Relaxed point defects in Tb4Pb2C (I4/mmm)

Each is one defect in a periodic cell, named by the atoms that it adds and removes. Nearby atoms may have rearranged, and its site needn't be the most stable one. Unless it was free, the lattice is the bulk crystal's, which may come from another functional.

One interstitial H atom (C2HPb4Tb8), relaxed in r2SCAN with the lattice free:
15
Lattice="0 0 16.0921 -4.8698 0 -16.0921 0 -4.8202 16.0921" pbc="T T T"
Tb -2.495 -0.038 -8.076
Tb -2.495 -0.038 -0.056
C -0.06 -0.038 -0.037
Pb -2.495 -2.448 2.252
Tb -0.06 -0.038 2.46
Tb -2.495 -2.448 5.48
Pb -0.06 -0.038 5.701
H -2.495 -0.038 5.805
C -2.495 -2.448 8.001
Tb -0.06 -2.448 8.031
Pb -0.06 -0.038 10.294
Tb -2.495 -2.448 10.565
Tb -0.06 -0.038 13.481
Pb -2.495 -2.448 13.773
Tb -0.06 -2.448 16.035

One interstitial Zn atom (C10Pb20Tb40Zn), relaxed in r2SCAN with the lattice free:
71
Lattice="-9.6822 4.8411 0 -4.8411 -9.6822 0 0 0 16.0636" pbc="T T T"
C -9.671 -4.848 -0.001
C -4.84 -4.842 0.044
C -9.69 0.005 -0.001
Tb -2.419 -0.001 0.033
Pb -7.26 2.42 2.243
Pb -7.263 -7.263 2.3
Pb -12.079 -2.415 2.262
Pb -7.283 -2.428 2.262
Pb -2.417 -2.421 2.3
Tb -14.337 -4.84 2.481
Tb -9.715 -4.821 2.52
Tb -4.84 -4.842 2.54
Tb -9.646 -0.022 2.52
Tb -5.024 -0.003 2.481
Zn -2.419 -0.001 4.001
Tb -7.263 -7.078 5.521
Tb -2.417 -2.606 5.521
Tb -7.281 -2.456 5.483
Tb -12.08 -2.387 5.483
Tb -7.26 2.42 5.462
Pb -4.84 -9.681 5.702
Pb -9.687 -4.82 5.741
Pb -9.674 -0.023 5.741
Pb -4.84 -0.003 5.702
Pb -4.84 -4.842 5.759
Tb -9.68 -7.255 8.018
Tb -4.844 -7.259 8.03
C -7.263 -7.25 8.036
Tb -12.099 -4.843 8.013
C -12.107 -2.431 8.003
Tb -9.681 -2.421 8.035
C -7.254 -2.412 8.003
Tb -4.835 -2.425 8.03
C -2.417 -2.434 8.036
Tb -7.263 0 8.013
Tb -2.419 -0.001 7.969
Tb -9.682 2.412 8.018
C -7.26 2.42 7.958
Tb -7.261 -4.827 8.079
Tb -12.101 -0.016 8.079
Pb -9.699 -4.844 10.295
Pb -4.84 -4.842 10.313
Pb -9.663 0.001 10.295
Pb -4.836 0.006 10.275
Pb -9.684 4.834 10.275
Tb -7.265 -7.287 10.567
Tb -12.11 -2.446 10.578
Tb -7.252 -2.397 10.578
Tb -2.414 -2.397 10.567
Tb -7.26 2.42 10.566
Tb -9.656 -4.85 13.487
Tb -4.84 -4.842 13.5
Tb -9.705 0.007 13.487
Tb -4.815 -0.006 13.498
Tb -0.023 0.004 13.498
Pb -7.254 -7.266 13.79
Pb -12.103 -2.404 13.771
Pb -7.258 -2.439 13.771
Pb -2.426 -2.418 13.79
Pb -7.26 2.42 13.753
Tb -4.832 -7.264 16.048
C -14.509 -4.84 16.03
Tb -12.086 -4.842 15.987
Tb -9.681 -2.421 16.031
Tb -4.848 -2.42 16.048
Tb -7.275 -0.001 15.987
C -4.853 -0.003 16.03
Tb -9.678 2.424 16.036
Tb -4.843 2.415 16.036
Tb -7.259 -4.839 16.053
Tb -12.102 -0.004 16.053

One interstitial P atom (C10PPb20Tb40), relaxed in r2SCAN with the lattice free:
71
Lattice="-9.6983 4.8513 0.0416 -4.8464 -9.697 0.0203 -0.0688 0.0006 16.1024" pbc="T T T"
Tb -9.666 -7.271 0.042
Tb -12.099 -4.84 0.056
Tb -7.216 0.002 0.1
Pb -7.218 -7.208 2.225
Pb -2.369 -2.484 2.205
Pb -12.102 -2.412 2.323
Pb -7.227 -2.429 2.321
Pb -7.236 2.436 2.317
Tb -4.817 -4.857 2.541
Tb -4.882 -9.681 2.553
Tb -9.664 -4.84 2.573
Tb -9.691 0.006 2.582
Tb -4.584 0.001 2.697
P -2.78 0.002 5.009
Tb -2.465 -2.64 5.438
Tb -7.325 -7.05 5.462
Tb -7.409 -2.485 5.535
Tb -7.369 2.486 5.517
Tb -12.143 -2.397 5.558
Pb -14.375 -4.811 5.8
Pb -9.781 -4.82 5.829
Pb -4.903 -4.839 5.798
Pb -9.737 -0.025 5.827
Pb -5.341 0.002 5.796
Tb -2.507 0.006 7.819
C -2.492 -2.423 8.044
C -7.34 -7.262 8.062
Tb -4.908 -7.273 8.057
Tb -12.165 -4.835 8.142
Tb -7.337 -4.846 8.133
Tb -2.48 -4.843 8.103
C -12.18 -2.41 8.138
Tb -9.76 -2.415 8.141
C -7.345 -2.43 8.137
Tb -4.923 -2.427 8.065
Tb -7.367 0.007 8.138
Tb -9.763 2.447 8.089
C -7.345 2.441 8.135
Tb -4.924 2.433 8.077
Pb -4.897 -4.846 10.347
Pb -4.885 0.004 10.325
Pb -0.082 0.01 10.299
Pb -9.744 -4.855 10.386
Pb -9.762 0.021 10.388
Tb -7.327 -7.352 10.589
Tb -2.487 -2.337 10.569
Tb -7.334 2.436 10.64
Tb -12.201 -2.415 10.666
Tb -7.306 -2.417 10.65
Tb -4.896 -4.826 13.548
Tb -9.758 -4.854 13.586
Tb -9.701 0.008 13.594
Tb -4.915 0.011 13.571
Tb -9.749 4.845 13.571
Pb -7.321 -7.252 13.82
Pb -2.461 -2.431 13.8
Pb -12.165 -2.431 13.867
Pb -7.323 -2.405 13.859
Pb -7.321 2.43 13.862
C -4.873 0.006 16.022
Tb -4.892 -7.264 16.084
C -9.741 -4.841 16.141
Tb -7.311 -4.824 16.088
C -4.884 -4.84 16.086
Tb -9.733 -2.417 16.139
Tb -4.879 -2.414 16.12
Tb -12.155 -0.009 16.1
C -9.723 0.001 16.135
Tb -2.468 0.004 16.059
Tb -9.728 2.426 16.125
C -14.59 -4.841 16.151

One interstitial F atom (C10FPb20Tb40), relaxed in r2SCAN with the lattice free:
71
Lattice="-9.6516 4.8596 0 -4.8266 -9.7207 0 0 0 16.0757" pbc="T T T"
Tb -9.643 -7.265 0.013
Tb -12.085 -4.863 0.007
Tb -7.227 0.005 0.007
Tb -9.67 2.407 0.013
C -4.807 0.01 0.051
Tb -2.417 0.001 0.095
C -0.027 -0.007 0.051
Pb -7.261 -6.912 2.273
Pb -2.4 -2.806 2.273
Pb -12.08 -2.455 2.253
Pb -7.232 -2.404 2.253
Pb -7.243 2.431 2.265
F -2.417 0.001 2.426
Tb -4.83 -4.859 2.535
Tb -9.658 -4.79 2.535
Tb -9.654 -0.069 2.535
Tb -4.745 0.011 2.556
Tb -0.09 -0.009 2.556
Tb -7.243 -7.253 5.474
Tb -2.418 -2.465 5.474
Tb -12.073 -2.431 5.476
Tb -7.24 -2.428 5.476
Tb -7.243 2.431 5.466
Pb -9.658 -4.855 5.753
Pb -4.83 -4.859 5.757
Pb -9.654 -0.004 5.753
Pb -4.83 0.001 5.759
Pb -0.005 0.002 5.759
Tb -9.657 -7.287 8.024
C -7.245 -7.287 8.026
Tb -4.832 -7.289 8.03
Tb -12.072 -4.86 8.025
Tb -7.244 -4.857 8.033
Tb -2.417 -4.861 8.033
C -12.07 -2.43 8.016
Tb -9.656 -2.429 8.028
C -7.242 -2.428 8.016
Tb -4.829 -2.429 8.03
C -2.416 -2.431 8.026
Tb -7.24 0.002 8.025
Tb -2.417 0.001 8.014
Tb -9.656 2.429 8.024
C -7.243 2.431 8.021
Pb -9.658 -4.86 10.296
Pb -4.83 -4.859 10.293
Pb -9.654 0.002 10.296
Pb -4.829 0.003 10.308
Pb -0.005 -0.001 10.308
Tb -7.247 -7.295 10.581
Tb -12.071 -2.434 10.582
Tb -7.241 -2.424 10.582
Tb -2.414 -2.423 10.581
Tb -7.243 2.431 10.579
Tb -9.69 -4.876 13.514
Tb -4.83 -4.859 13.504
Tb -9.622 0.018 13.514
Tb -4.801 0.017 13.537
Tb -0.033 -0.015 13.537
Pb -7.252 -7.313 13.794
Pb -12.092 -2.469 13.771
Pb -7.221 -2.39 13.771
Pb -2.409 -2.405 13.794
Pb -7.243 2.431 13.795
C -4.83 -4.859 15.975
C -9.672 -4.841 16.006
Tb -7.245 -4.801 16.009
Tb -9.656 -2.429 16.024
Tb -12.068 -0.057 16.009
C -9.64 -0.017 16.006
Tb -4.861 -7.28 16.065
Tb -4.8 -2.438 16.065

One interstitial N atom (C10NPb20Tb40), relaxed in r2SCAN with the lattice free:
71
Lattice="-9.6412 4.8206 0 -4.8206 -9.6412 0 0 -0.0001 16.1877" pbc="T T T"
Pb -12.062 -2.425 2.154
Pb -7.245 -7.249 2.276
Pb -7.238 -2.422 2.276
Pb -2.424 -2.422 2.276
Pb -7.238 2.392 2.276
Tb -9.647 -4.84 2.545
Tb -4.837 -4.832 2.545
Tb -9.648 -0.01 2.545
Tb -0.015 -0.02 2.545
Tb -4.831 -0.015 2.553
Tb -12.062 -2.425 5.247
Tb -7.2 -7.26 5.528
Tb -2.435 -2.467 5.528
Tb -7.283 -2.411 5.528
Tb -7.228 2.437 5.528
Pb -9.616 -4.863 5.76
Pb -4.867 -4.808 5.76
Pb -0.038 -0.051 5.76
Pb -9.625 0.02 5.76
Pb -4.831 -0.015 5.787
N -12.062 -2.425 7.369
C -7.208 -7.256 8.081
Tb -4.782 -7.249 8.072
Tb -12.06 -4.786 8.072
Tb -7.242 -4.836 8.084
C -2.431 -2.459 8.081
Tb -9.701 -2.423 8.072
C -7.275 -2.416 8.081
Tb -4.849 -2.433 8.079
Tb -12.065 -0.064 8.072
Tb -7.249 0.002 8.079
Tb -2.414 -0.032 8.079
Tb -9.652 2.395 8.084
C -7.232 2.429 8.081
Tb -4.814 2.403 8.079
C -12.062 -2.425 8.743
Pb -9.613 -4.866 10.388
Pb -4.87 -4.805 10.388
Pb -0.041 -0.054 10.388
Pb -9.621 0.024 10.388
Pb -4.831 -0.015 10.366
Tb -7.199 -7.263 10.624
Tb -2.438 -2.468 10.624
Tb -7.284 -2.408 10.624
Tb -7.224 2.438 10.624
Tb -12.062 -2.425 10.9
Tb -9.651 -4.836 13.596
Tb -4.832 -4.836 13.596
Tb -9.652 -0.014 13.596
Tb -4.831 -0.015 13.594
Tb -0.011 -0.016 13.596
Pb -7.243 -7.249 13.876
Pb -7.24 -2.423 13.876
Pb -2.424 -2.424 13.876
Pb -7.239 2.393 13.876
Pb -12.062 -2.425 14.002
Tb -4.847 -7.247 16.169
Tb -12.062 -4.852 16.169
C -9.648 -4.839 16.176
Tb -7.242 -4.836 16.166
C -4.835 -4.832 16.176
Tb -2.422 -4.82 16.169
Tb -9.636 -2.425 16.169
Tb -4.837 -2.423 16.168
C -9.649 -0.011 16.176
Tb -7.24 -0.01 16.168
C -4.831 -0.015 16.169
Tb -2.423 -0.021 16.168
C -0.014 -0.019 16.176
Tb -9.652 2.395 16.166
Tb -4.826 2.393 16.168

One interstitial B atom (BC10Pb20Tb40), relaxed in r2SCAN with the lattice free:
71
Lattice="-9.655 4.8275 0 -4.8275 -9.655 0 0 -0.0001 16.2369" pbc="T T T"
Pb -12.079 -2.429 2.067
Pb -7.257 -7.258 2.286
Pb -7.247 -2.427 2.286
Pb -2.426 -2.423 2.286
Pb -7.25 2.393 2.286
Tb -9.653 -4.853 2.539
Tb -4.851 -4.832 2.539
Tb -9.655 -0.002 2.539
Tb -0.021 -0.028 2.539
Tb -4.838 -0.015 2.555
Tb -12.079 -2.429 5.046
Tb -7.24 -7.269 5.538
Tb -7.264 -2.416 5.538
Tb -2.437 -2.441 5.538
Tb -7.239 2.411 5.538
Pb -4.831 -4.853 5.786
Pb -9.673 -4.832 5.786
Pb -9.677 -0.023 5.786
Pb -4.838 -0.015 5.801
Pb -9.655 4.82 5.786
B -12.079 -2.429 7.367
C -7.245 -7.258 8.099
Tb -4.848 -7.253 8.133
Tb -12.082 -4.853 8.133
Tb -7.252 -4.843 8.098
Tb -2.422 -4.832 8.133
Tb -9.655 -2.432 8.133
C -7.259 -2.427 8.099
Tb -4.842 -2.437 8.099
C -2.426 -2.436 8.099
Tb -7.26 -0.011 8.099
Tb -2.416 -0.019 8.099
Tb -9.666 2.399 8.098
C -7.25 2.406 8.099
Tb -4.835 2.407 8.099
C -12.079 -2.429 8.785
Pb -9.646 -4.86 10.431
Pb -4.857 -4.825 10.431
Pb -9.648 0.004 10.431
Pb -4.838 -0.015 10.4
Pb -0.028 -0.034 10.431
Tb -7.255 -7.267 10.673
Tb -7.249 -2.418 10.673
Tb -2.435 -2.426 10.673
Tb -7.241 2.396 10.673
Tb -12.079 -2.429 11.023
Tb -9.66 -4.85 13.659
Tb -4.844 -4.836 13.659
Tb -9.659 -0.009 13.659
Tb -4.838 -0.015 13.65
Tb -0.018 -0.021 13.659
Pb -7.258 -7.259 13.917
Pb -7.245 -2.426 13.917
Pb -2.427 -2.422 13.917
Pb -7.249 2.392 13.917
Pb -12.079 -2.429 14.068
Tb -4.864 -7.257 16.212
Tb -12.078 -4.869 16.212
C -9.663 -4.846 16.22
Tb -7.252 -4.843 16.217
C -4.841 -4.84 16.22
Tb -2.426 -4.816 16.212
Tb -9.639 -2.428 16.212
Tb -4.848 -2.425 16.22
C -9.663 -0.013 16.22
Tb -7.248 -0.005 16.22
C -4.838 -0.015 16.218
Tb -2.428 -0.025 16.22
C -0.014 -0.018 16.22
Tb -9.666 2.399 16.217
Tb -4.828 2.395 16.22

One interstitial Mg atom (C10MgPb20Tb40), relaxed in r2SCAN with the lattice free:
71
Lattice="-9.7013 4.8507 0 -4.8507 -9.7013 0 0 0 16.0707" pbc="T T T"
Tb -7.274 -4.862 0.008
Tb -2.425 -4.843 0.008
C -4.85 -4.852 0.055
Tb -2.424 -0.002 0.109
Pb -7.275 2.424 2.239
Pb -7.28 -7.254 2.324
Pb -2.42 -2.451 2.324
Pb -12.088 -2.408 2.27
Pb -7.313 -2.445 2.27
Tb -4.85 -4.852 2.545
Tb -14.238 -4.842 2.466
Tb -9.747 -4.819 2.514
Tb -9.654 -0.035 2.514
Tb -5.163 -0.011 2.466
Mg -2.425 -0.001 4.014
Tb -7.308 -2.473 5.515
Tb -12.093 -2.38 5.515
Tb -7.275 2.424 5.483
Tb -7.285 -6.964 5.562
Tb -2.415 -2.74 5.562
Pb -14.527 -4.847 5.704
Pb -4.874 -0.006 5.704
Pb -4.85 -4.852 5.789
Pb -9.719 -4.814 5.758
Pb -9.682 -0.039 5.758
Tb -2.425 -0.001 7.92
Tb -9.701 -7.265 8.035
Tb -4.857 -7.275 8.05
Tb -12.135 -4.853 8.02
C -12.133 -2.436 8.03
C -7.268 -2.418 8.03
Tb -4.843 -2.429 8.05
Tb -7.266 -0.001 8.02
Tb -9.7 2.411 8.035
C -7.275 2.424 7.973
C -7.28 -7.258 8.055
Tb -7.275 -4.829 8.143
Tb -9.701 -2.427 8.069
C -2.42 -2.447 8.055
Tb -12.126 -0.025 8.143
Pb -9.73 -4.857 10.313
Pb -4.85 -4.852 10.341
Pb -9.672 0.003 10.313
Pb -4.837 0.006 10.286
Pb -0.012 -0.009 10.286
Tb -7.283 -7.331 10.581
Tb -12.142 -2.474 10.603
Tb -7.259 -2.38 10.603
Tb -2.417 -2.374 10.581
Tb -7.275 2.424 10.576
Tb -9.653 -4.868 13.496
Tb -4.85 -4.852 13.523
Tb -9.748 0.015 13.496
Tb -4.797 -0.009 13.519
Tb -0.052 0.006 13.519
Pb -7.267 -7.29 13.813
Pb -7.27 -2.456 13.786
Pb -12.131 -2.398 13.786
Pb -2.432 -2.414 13.813
Pb -7.275 2.424 13.758
Tb -12.103 -4.852 15.956
C -14.531 -4.847 16.044
Tb -9.701 -2.427 16.03
Tb -7.298 -0.002 15.956
C -4.87 -0.006 16.044
Tb -9.698 2.431 16.049
Tb -4.852 2.417 16.049
Tb -4.837 -7.277 16.064
C -9.691 -4.859 16.069
Tb -4.862 -2.427 16.064
C -9.71 0.005 16.069

One interstitial S atom (C10Pb20STb40), relaxed in r2SCAN with the lattice free:
71
Lattice="-9.702 4.8441 0.0402 -4.8502 -9.6865 0.0179 -0.0652 0.0029 16.0787" pbc="T T T"
Tb -7.227 0.001 0.079
Pb -7.224 -7.213 2.236
Pb -2.37 -2.468 2.217
Pb -12.1 -2.414 2.322
Pb -7.23 -2.423 2.315
Pb -7.235 2.426 2.313
Tb -4.815 -4.847 2.542
Tb -14.541 -4.829 2.59
Tb -9.669 -4.839 2.569
Tb -9.685 -0.001 2.577
Tb -4.675 0.002 2.644
S -2.899 -0.002 4.998
Tb -2.423 -2.615 5.439
Tb -7.272 -7.068 5.457
Tb -7.445 -2.517 5.521
Tb -7.396 2.536 5.515
Tb -12.138 -2.412 5.551
Pb -14.358 -4.789 5.814
Pb -9.757 -4.831 5.813
Pb -4.882 -4.835 5.778
Pb -9.715 -0.021 5.817
Pb -5.448 0.002 5.752
Tb -2.531 0.008 7.785
C -7.34 -7.266 7.985
Tb -4.902 -7.278 8.042
Tb -4.93 -2.427 8.037
C -2.495 -2.407 7.955
Tb -12.144 -4.827 8.144
Tb -7.331 -4.846 8.116
Tb -2.471 -4.834 8.084
C -12.173 -2.404 8.131
Tb -9.759 -2.415 8.137
C -7.345 -2.43 8.119
C -7.343 2.438 8.12
Tb -4.927 2.43 8.055
Tb -9.765 2.47 8.081
Tb -7.389 0.009 8.153
Pb -4.888 -4.838 10.324
Pb -4.87 0.003 10.306
Pb -0.089 0.014 10.281
Pb -9.726 -4.859 10.371
Pb -9.768 0.034 10.375
Tb -7.33 -7.348 10.576
Tb -7.296 -2.428 10.637
Tb -2.495 -2.329 10.558
Tb -7.326 2.434 10.631
Tb -12.204 -2.399 10.654
Tb -4.893 -4.824 13.531
Tb -9.75 -4.846 13.563
Tb -9.713 0.01 13.572
Tb -4.899 0.009 13.555
Tb -9.754 4.844 13.555
Pb -7.32 -7.25 13.798
Pb -12.167 -2.424 13.846
Pb -7.319 -2.402 13.837
Pb -2.462 -2.421 13.779
Pb -7.318 2.426 13.839
C -4.872 0.007 16.045
Tb -9.737 -7.26 16.114
Tb -4.888 -7.256 16.066
C -14.587 -4.837 16.122
Tb -12.165 -4.834 16.123
C -9.739 -4.835 16.113
Tb -7.31 -4.825 16.073
C -4.882 -4.834 16.067
Tb -9.734 -2.415 16.112
Tb -4.881 -2.413 16.095
Tb -12.157 -0.003 16.088
C -9.726 0.003 16.111
Tb -2.461 0.006 16.067
Tb -9.729 2.425 16.102
